Relaxed structures from a DFT study of these cases:
- the reaction Ni(CNCH3)* + CNCH3(g) → Ni(CNCH3)2* at a top Ni atom (originally bonded to 5 Cl) on NiCl2(10-14)
- the reaction Ni(CNCH3)2* + 2 Cl* → Ni vacancy + NiCl2(CNCH3)2(g) at a top Ni atom (originally bonded to 5 Cl) on NiCl2(10-14)
- the reaction Ni* + 2 Cl* → Ni vacancy + NiCl2(g) at a top Ni atom (originally bonded to 5 Cl) on NiCl2(10-14)
- the reaction Ni* + 2 Cl* + 2 CNCH3(g) → Ni vacancy + NiCl2(CNCH3)2(g) at a top Ni atom (originally bonded to 5 Cl) on NiCl2(10-14)
- the etch reaction NiCl2(s) + 2 CNCH3(g) → NiCl2(CNCH3)2(g) of bulk NiCl2 (R-3m)
- a top Ni atom (originally bonded to 5 Cl) carrying 1 CNCH3 on NiCl2(10-14)
- a top Ni atom (originally bonded to 5 Cl) carrying 2 CNCH3 on NiCl2(10-14)

They can include metastable forms and reference structures, such as a clean host or a free molecule. Learned potentials proposed many of the starting structures, and made any amorphous part.

A slab (4 C, 48 Cl, 6 H, 2 N and 24 Ni atoms, net moment 48 μB), relaxed in r2SCAN+rVV10 with the first 18 atoms held:
84
Lattice="12.4831 0 0 -4.6805 11.5724 0 0 0 27.5" pbc="T T F"
Cl 9.55 1.821 6
Cl 6.689 3.749 6
Cl 3.828 5.678 6
Cl 0.968 7.607 6
Cl -1.893 9.536 6
Cl 7.73 11.464 6
Cl 4.924 1.132 6.312
Cl 2.064 3.06 6.312
Cl -0.797 4.989 6.312
Cl 8.825 6.918 6.312
Cl 5.965 8.847 6.312
Cl 3.104 10.775 6.312
Ni 7.295 1.563 6.384
Ni 4.435 3.492 6.384
Ni 1.574 5.42 6.384
Ni -1.287 7.349 6.384
Ni 8.336 9.278 6.384
Ni 5.475 11.207 6.384
Cl 2.525 0.634 8.744
Ni 4.872 1.053 8.702
Cl 7.229 1.466 8.7
Ni 1.988 2.968 8.725
Cl 4.359 3.387 8.697
Cl 1.494 5.31 8.705
Cl 6.408 6.434 8.744
Ni 8.769 6.814 8.726
Cl -1.359 7.235 8.705
Cl 3.554 8.37 8.744
Ni 5.913 8.769 8.702
Cl 8.267 9.169 8.697
Cl 0.71 10.287 8.743
Ni 3.059 10.708 8.704
Cl 5.408 11.111 8.7
Cl -0.354 2.571 8.803
Cl 9.282 4.491 8.807
Ni -0.865 4.888 8.758
Ni 2.498 0.583 11.125
Cl 4.844 0.979 11.087
Cl 1.982 2.894 11.098
Ni 6.368 6.391 11.124
Cl 8.706 6.782 11.1
Ni 3.518 8.319 11.112
Cl 5.857 8.714 11.086
Ni 0.671 10.236 11.113
Cl 3.013 10.638 11.106
Cl 0.169 0.129 11.181
Ni -0.422 2.487 11.24
Cl 6.82 4.065 11.176
Ni 9.228 4.402 11.243
Cl -0.895 4.838 11.17
Cl 3.983 5.988 11.18
Cl 1.16 7.89 11.174
Cl -1.666 9.796 11.179
Cl 9.75 2.122 11.339
Ni 0.196 0.063 13.49
Ni 6.752 4.063 13.485
Ni 3.936 5.937 13.493
Ni 1.105 7.806 13.478
Ni -1.691 9.724 13.492
Cl 2.559 0.486 13.555
Cl -0.193 2.332 13.59
Cl 8.998 4.554 13.595
Cl 6.256 6.418 13.552
Cl 3.45 8.282 13.563
Cl 0.659 10.156 13.563
Cl 6.986 1.784 13.808
Cl 5.801 10.993 13.83
Cl 4.502 3.79 13.965
Cl 1.694 5.654 13.991
Cl -1.111 7.539 13.981
Cl 8.593 9.442 13.963
Ni 8.947 0.924 14.423
C 9.812 2.222 15.529
C 3.41 11.254 15.657
H -0.468 4.213 15.758
N 10.371 3.063 16.092
H -1.957 5.097 16.158
N 2.839 10.426 16.226
H 2.416 8.431 16.332
C -1.355 4.219 16.394
H 1.045 9.532 16.627
C 2.108 9.366 16.802
H -1.073 4.218 17.445
H 2.307 9.323 17.872

A slab (4 C, 48 Cl, 6 H, 2 N and 24 Ni atoms, net moment 48 μB), relaxed in r2SCAN+rVV10 with the first 18 atoms held:
84
Lattice="12.4831 0 0 -4.6805 11.5724 0 0 0 27.5" pbc="T T F"
Cl 9.55 1.821 6
Cl 6.689 3.749 6
Cl 3.828 5.678 6
Cl 0.968 7.607 6
Cl -1.893 9.536 6
Cl 7.73 11.464 6
Cl 4.924 1.132 6.312
Cl 2.064 3.06 6.312
Cl -0.797 4.989 6.312
Cl 8.825 6.918 6.312
Cl 5.965 8.847 6.312
Cl 3.104 10.775 6.312
Ni 7.295 1.563 6.384
Ni 4.435 3.492 6.384
Ni 1.574 5.42 6.384
Ni -1.287 7.349 6.384
Ni 8.336 9.278 6.384
Ni 5.475 11.207 6.384
Cl 2.524 0.635 8.744
Ni 4.872 1.053 8.703
Cl 7.23 1.466 8.7
Ni 1.988 2.968 8.725
Cl 4.359 3.386 8.697
Cl 1.495 5.31 8.705
Cl 6.404 6.435 8.744
Ni 8.768 6.813 8.725
Cl -1.359 7.234 8.705
Cl 3.552 8.371 8.742
Ni 5.912 8.769 8.702
Cl 8.267 9.168 8.697
Cl 0.708 10.289 8.743
Ni 3.059 10.708 8.705
Cl 5.41 11.11 8.7
Cl -0.356 2.573 8.805
Cl 9.28 4.492 8.805
Ni -0.865 4.888 8.759
Ni 2.498 0.583 11.123
Cl 4.843 0.979 11.088
Cl 1.983 2.896 11.098
Ni 6.365 6.391 11.123
Cl 8.703 6.781 11.098
Ni 3.515 8.318 11.112
Cl 5.854 8.714 11.088
Ni 0.672 10.235 11.113
Cl 3.012 10.64 11.107
Cl 0.171 0.131 11.176
Ni -0.42 2.49 11.24
Cl 6.819 4.064 11.177
Ni 9.228 4.402 11.241
Cl -0.898 4.84 11.17
Cl 3.983 5.986 11.178
Cl 1.159 7.89 11.164
Cl -1.665 9.794 11.177
Cl 9.753 2.122 11.338
Ni 0.196 0.062 13.484
Ni 6.746 4.062 13.485
Ni 3.926 5.932 13.491
Ni 1.092 7.795 13.463
Ni -1.695 9.719 13.49
Cl 2.562 0.481 13.552
Cl -0.186 2.33 13.592
Cl 8.991 4.558 13.592
Cl 6.248 6.413 13.552
Cl 3.44 8.273 13.564
Cl 0.657 10.145 13.568
Cl 6.985 1.781 13.809
Cl 5.794 11.002 13.802
Cl 4.494 3.786 13.962
Cl 1.681 5.645 13.976
Cl -1.124 7.529 13.964
Cl 8.586 9.443 13.962
Ni 8.949 0.929 14.421
C 9.825 2.227 15.515
C 3.438 11.262 15.669
H -0.348 4.094 15.913
H -1.827 5.078 15.964
N 10.388 3.061 16.083
H 1.968 8.621 16.147
N 2.888 10.438 16.265
C -1.324 4.207 16.388
C 2.186 9.388 16.892
H 1.255 9.771 17.306
H -1.216 4.312 17.466
H 2.8 8.959 17.682

A slab (4 C, 48 Cl, 6 H, 2 N and 24 Ni atoms, net moment 46 μB), relaxed in r2SCAN+rVV10 with the first 18 atoms held:
84
Lattice="12.4831 0 0 -4.6805 11.5724 0 0 0 27.5" pbc="T T F"
Cl 9.55 1.821 6
Cl 6.689 3.749 6
Cl 3.828 5.678 6
Cl 0.968 7.607 6
Cl -1.893 9.536 6
Cl 7.73 11.464 6
Cl 4.924 1.132 6.312
Cl 2.064 3.06 6.312
Cl -0.797 4.989 6.312
Cl 8.825 6.918 6.312
Cl 5.965 8.847 6.312
Cl 3.104 10.775 6.312
Ni 7.295 1.563 6.384
Ni 4.435 3.492 6.384
Ni 1.574 5.42 6.384
Ni -1.287 7.349 6.384
Ni 8.336 9.278 6.384
Ni 5.475 11.207 6.384
Ni 4.868 1.044 8.715
Cl 7.22 1.454 8.703
Ni 2 2.973 8.716
Cl 4.366 3.38 8.7
Ni -0.854 4.905 8.731
Cl 1.51 5.32 8.7
Ni 8.769 6.825 8.717
Cl -1.355 7.253 8.7
Ni 5.904 8.761 8.715
Cl 8.256 9.172 8.7
Ni 3.049 10.693 8.719
Cl 5.4 11.097 8.703
Cl 2.52 0.631 8.757
Cl -0.333 2.584 8.755
Cl 9.285 4.516 8.755
Cl 6.404 6.427 8.76
Cl 3.55 8.355 8.768
Cl 0.696 10.281 8.767
Ni 2.465 0.582 11.135
Cl 4.825 0.969 11.118
Cl 1.982 2.896 11.091
Cl -0.875 4.873 11.118
Ni 6.378 6.36 11.136
Cl 8.708 6.778 11.092
Ni 3.508 8.294 11.146
Cl 5.852 8.692 11.118
Ni 0.653 10.221 11.147
Cl 2.999 10.618 11.118
Cl 0.114 0.148 11.185
Cl 9.777 2.156 11.157
Ni -0.424 2.523 11.169
Cl 6.856 4.016 11.184
Ni 9.261 4.409 11.171
Cl 4.005 5.946 11.204
Cl 1.147 7.875 11.204
Cl -1.71 9.803 11.203
Ni 0.05 0.146 13.488
Cl -0.238 2.435 13.531
Ni 6.876 3.954 13.485
Cl 9.106 4.543 13.535
Ni 3.962 5.862 13.513
Ni 1.091 7.79 13.517
Ni -1.772 9.729 13.512
Cl 2.463 0.495 13.578
Cl 6.297 6.324 13.574
Cl 3.454 8.226 13.579
Cl 0.609 10.143 13.581
Cl 7.445 1.655 13.932
Cl 4.631 3.683 14.007
Cl 1.715 5.609 13.972
Cl -1.164 7.55 13.971
Cl 8.439 9.533 13.99
Cl 5.512 11.39 13.951
Ni 9.368 1.569 15.033
C 10.87 1.558 15.983
C 8.752 2.939 15.982
H 1.239 2.251 16.063
H 8.341 5.851 16.138
N -0.618 1.581 16.58
N 8.361 3.857 16.574
C 0.758 1.726 16.892
H 6.844 5.212 16.862
C 7.932 5.172 16.889
H 1.207 0.741 17.013
H 0.868 2.295 17.814
H 8.285 5.446 17.882

A slab (4 C, 48 Cl, 6 H, 2 N and 24 Ni atoms, net moment 46 μB), relaxed in r2SCAN+rVV10 with the first 18 atoms held:
84
Lattice="12.4831 0 0 -4.6805 11.5724 0 0 0 27.5" pbc="T T F"
Cl 9.55 1.821 6
Cl 6.689 3.749 6
Cl 3.828 5.678 6
Cl 0.968 7.607 6
Cl -1.893 9.536 6
Cl 7.73 11.464 6
Cl 4.924 1.132 6.312
Cl 2.064 3.06 6.312
Cl -0.797 4.989 6.312
Cl 8.825 6.918 6.312
Cl 5.965 8.847 6.312
Cl 3.104 10.775 6.312
Ni 7.295 1.563 6.384
Ni 4.435 3.492 6.384
Ni 1.574 5.42 6.384
Ni -1.287 7.349 6.384
Ni 8.336 9.278 6.384
Ni 5.475 11.207 6.384
Ni 4.861 1.046 8.71
Cl 7.218 1.463 8.699
Ni 1.987 2.958 8.734
Cl 4.357 3.38 8.701
Ni -0.864 4.876 8.746
Cl 1.496 5.302 8.706
Cl 6.409 6.44 8.743
Ni 8.775 6.818 8.722
Cl -1.358 7.231 8.703
Cl 3.556 8.369 8.739
Ni 5.912 8.78 8.698
Cl 8.268 9.168 8.7
Cl 0.702 10.287 8.734
Ni 3.053 10.706 8.704
Cl 5.407 11.111 8.697
Cl 2.516 0.63 8.769
Cl -0.344 2.559 8.78
Cl 9.269 4.501 8.773
Cl 4.842 0.968 11.111
Cl 1.969 2.884 11.113
Cl -0.915 4.826 11.141
Ni 6.376 6.432 11.104
Cl 8.713 6.752 11.116
Cl 1.168 7.867 11.146
Ni 3.513 8.323 11.109
Cl 5.855 8.739 11.087
Ni 0.659 10.213 11.102
Cl 3 10.634 11.1
Ni 2.466 0.568 11.168
Cl 9.722 2.112 11.174
Ni -0.453 2.452 11.216
Cl 6.822 4.066 11.2
Ni 9.241 4.365 11.193
Cl 4.017 5.985 11.186
Cl -1.672 9.788 11.158
Cl 0.148 0.114 11.28
Cl -0.314 2.406 13.533
Ni 6.795 4.321 13.462
Ni 3.948 5.968 13.493
Ni 1.099 7.759 13.453
Ni -1.733 9.683 13.465
Cl 0.639 10.101 13.544
Cl 2.548 0.466 13.584
Cl 8.99 4.34 13.641
Cl 6.277 6.537 13.564
Cl 3.43 8.267 13.555
Ni 0.15 0.072 13.701
Cl 1.728 5.592 13.922
Cl -1.126 7.476 13.883
Cl 8.563 9.373 13.881
Cl 5.655 11.015 13.943
Cl 4.671 3.801 13.982
H 5.605 1.206 14.539
C 8.657 1.238 15.29
N 7.5 1.25 15.346
Ni 10.424 1.055 15.404
C 6.097 1.162 15.509
H 5.857 0.211 15.984
H -0.485 5.274 15.981
Cl -0.054 0.402 16.073
H 5.752 1.99 16.126
C 10.618 2.625 16.227
H -2.19 5.68 16.253
N 10.806 3.72 16.552
C -1.349 5.094 16.623
H -1.12 5.369 17.651

A slab (4 C, 48 Cl, 6 H, 2 N and 24 Ni atoms, net moment 46 μB), relaxed in r2SCAN+rVV10 with the first 18 atoms held:
84
Lattice="12.4831 0 0 -4.6805 11.5724 0 0 0 27.5" pbc="T T F"
Cl 9.55 1.821 6
Cl 6.689 3.749 6
Cl 3.828 5.678 6
Cl 0.968 7.607 6
Cl -1.893 9.536 6
Cl 7.73 11.464 6
Cl 4.924 1.132 6.312
Cl 2.064 3.06 6.312
Cl -0.797 4.989 6.312
Cl 8.825 6.918 6.312
Cl 5.965 8.847 6.312
Cl 3.104 10.775 6.312
Ni 7.295 1.563 6.384
Ni 4.435 3.492 6.384
Ni 1.574 5.42 6.384
Ni -1.287 7.349 6.384
Ni 8.336 9.278 6.384
Ni 5.475 11.207 6.384
Cl 2.525 0.631 8.743
Ni 4.866 1.048 8.711
Cl 7.223 1.462 8.7
Ni 1.99 2.963 8.72
Cl 4.36 3.383 8.698
Cl 9.265 4.495 8.746
Ni -0.862 4.884 8.734
Cl 1.495 5.313 8.704
Cl 6.407 6.431 8.743
Ni 8.765 6.813 8.72
Cl -1.367 7.232 8.705
Cl 3.553 8.369 8.749
Ni 5.908 8.767 8.711
Cl 8.267 9.156 8.705
Cl 0.703 10.289 8.748
Ni 3.053 10.704 8.715
Cl 5.409 11.101 8.701
Cl -0.349 2.573 8.764
Cl 0.144 0.12 11.149
Ni 2.468 0.569 11.134
Cl 4.828 0.977 11.106
Cl 1.968 2.887 11.088
Ni 9.224 4.349 11.121
Cl -0.928 4.834 11.137
Ni 6.352 6.378 11.116
Cl 8.7 6.712 11.131
Ni 3.511 8.323 11.125
Cl 5.858 8.696 11.102
Ni 0.662 10.232 11.127
Cl 3.005 10.636 11.11
Cl 9.743 2.124 11.19
Ni -0.434 2.469 11.19
Cl 6.822 4.036 11.163
Cl 3.984 5.977 11.158
Cl 1.155 7.889 11.168
Cl -1.678 9.79 11.168
Ni 6.632 4.018 13.45
Ni 0.049 0.025 13.464
Cl -0.247 2.352 13.527
Ni 3.881 5.908 13.463
Ni 1.073 7.811 13.473
Ni -1.753 9.705 13.483
Cl 2.476 0.453 13.552
Cl 6.234 6.339 13.563
Cl 3.433 8.245 13.572
Cl 0.622 10.147 13.571
Cl 8.986 4.399 13.708
Cl 7.185 1.815 13.844
Cl 4.415 3.72 13.889
Cl 1.645 5.624 13.896
Cl -1.149 7.516 13.939
Cl 8.522 9.393 13.892
Cl 5.7 11.146 13.882
Ni 9.021 2.471 14.823
C 8.932 0.999 15.815
C 10.418 3.088 15.75
H 0.809 3.711 15.988
H 4.774 9.789 16.168
N -1.187 3.541 16.353
N 8.752 0.092 16.52
C 0.077 4.06 16.719
H 0.037 5.148 16.69
H 3.102 9.877 16.792
C 4.107 10.291 16.873
H 0.339 3.721 17.72
H 4.465 10.18 17.895

A slab (4 C, 48 Cl, 6 H, 2 N and 24 Ni atoms, net moment 48 μB), relaxed in r2SCAN+rVV10 with the first 18 atoms held:
84
Lattice="12.4831 0 0 -4.6805 11.5724 0 0 0 27.5" pbc="T T F"
Cl 9.55 1.821 6
Cl 6.689 3.749 6
Cl 3.828 5.678 6
Cl 0.968 7.607 6
Cl -1.893 9.536 6
Cl 7.73 11.464 6
Cl 4.924 1.132 6.312
Cl 2.064 3.06 6.312
Cl -0.797 4.989 6.312
Cl 8.825 6.918 6.312
Cl 5.965 8.847 6.312
Cl 3.104 10.775 6.312
Ni 7.295 1.563 6.384
Ni 4.435 3.492 6.384
Ni 1.574 5.42 6.384
Ni -1.287 7.349 6.384
Ni 8.336 9.278 6.384
Ni 5.475 11.207 6.384
Cl 2.525 0.646 8.737
Ni 4.874 1.058 8.708
Cl 7.229 1.47 8.704
Ni 2.001 2.974 8.713
Cl 4.368 3.391 8.703
Ni -0.87 4.892 8.73
Cl 1.499 5.309 8.7
Ni 8.764 6.817 8.733
Cl -1.361 7.235 8.701
Cl 3.555 8.373 8.74
Ni 5.909 8.76 8.712
Cl 8.264 9.165 8.699
Cl 0.698 10.297 8.73
Ni 3.053 10.704 8.706
Cl 5.409 11.109 8.698
Cl -0.354 2.567 8.767
Cl 9.262 4.489 8.808
Cl 6.416 6.422 8.785
Cl 0.14 0.153 11.15
Ni 2.481 0.578 11.116
Cl 4.831 0.976 11.106
Cl 1.978 2.899 11.095
Cl -0.886 4.833 11.116
Cl 8.73 6.785 11.121
Cl 1.152 7.877 11.128
Ni 3.509 8.318 11.123
Cl 5.853 8.736 11.088
Cl -1.705 9.804 11.129
Ni 0.648 10.214 11.096
Cl 2.991 10.64 11.098
Ni -0.391 2.501 11.163
Ni 9.23 4.431 11.227
Cl 4.012 5.997 11.172
Ni 6.38 6.402 11.185
Cl 9.75 2.096 11.313
Cl 6.88 4.071 11.405
Ni 1.066 7.755 13.438
Ni -1.777 9.67 13.437
Ni 0.089 0.042 13.461
Cl 2.457 0.467 13.543
Cl -0.321 2.404 13.542
Ni 3.938 5.948 13.487
Cl 3.406 8.273 13.547
Cl 0.584 10.105 13.511
Cl 9.233 4.435 13.585
Cl 6.271 6.544 13.569
Ni 9.738 2.008 13.786
Cl 4.561 3.79 13.841
Cl -1.18 7.49 13.843
Ni 6.848 4.318 13.879
Cl 1.69 5.602 13.872
Cl 8.482 9.423 13.861
Cl 5.685 11.291 13.864
C 7.834 1.557 14.049
N 6.837 1.312 14.585
H 4.807 1.085 14.794
C 5.702 1.137 15.41
C 9.943 2.376 15.702
H 5.821 0.212 15.972
H 5.653 2.004 16.072
Cl 7.023 4.272 16.113
N 10 2.783 16.781
C 9.917 3.436 18.03
H 8.974 3.983 18.05
H 10.753 4.127 18.127
H 9.952 2.701 18.832

A molecule (4 C, 2 Cl, 6 H, 2 N and 1 Ni atoms), relaxed in r2SCAN+rVV10:
15
pbc="F F F"
Ni -0.005 0.006 0.001
Cl 1.536 -1.492 0.153
Cl -1.544 1.506 -0.15
C -0.957 -0.845 1.282
N -1.564 -1.391 2.104
C -2.3 -2.058 3.102
H -2.269 -1.479 4.024
H -3.335 -2.166 2.781
H -1.868 -3.043 3.279
C 0.948 0.854 -1.283
N 1.561 1.395 -2.103
C 2.306 2.05 -3.103
H 3.228 1.502 -3.291
H 2.545 3.061 -2.776
H 1.719 2.1 -4.02

A molecule (4 C, 2 Cl, 6 H, 2 N and 1 Ni atoms, net moment 2 μB), relaxed in r2SCAN+rVV10:
15
pbc="F F F"
Ni -1.651 0.264 0.305
Cl -2.959 -0.202 -1.376
Cl -2.063 1.01 2.312
C -0.656 -1.325 0.586
N -0.129 -2.337 0.792
C 0.474 -3.585 1.056
H 1.553 -3.501 0.938
H 0.089 -4.328 0.359
H 0.244 -3.888 2.077
C -0.386 1.489 -0.399
N 0.315 2.305 -0.83
C 1.135 3.327 -1.354
H 0.737 3.654 -2.314
H 2.147 2.949 -1.491
H 1.152 4.167 -0.661
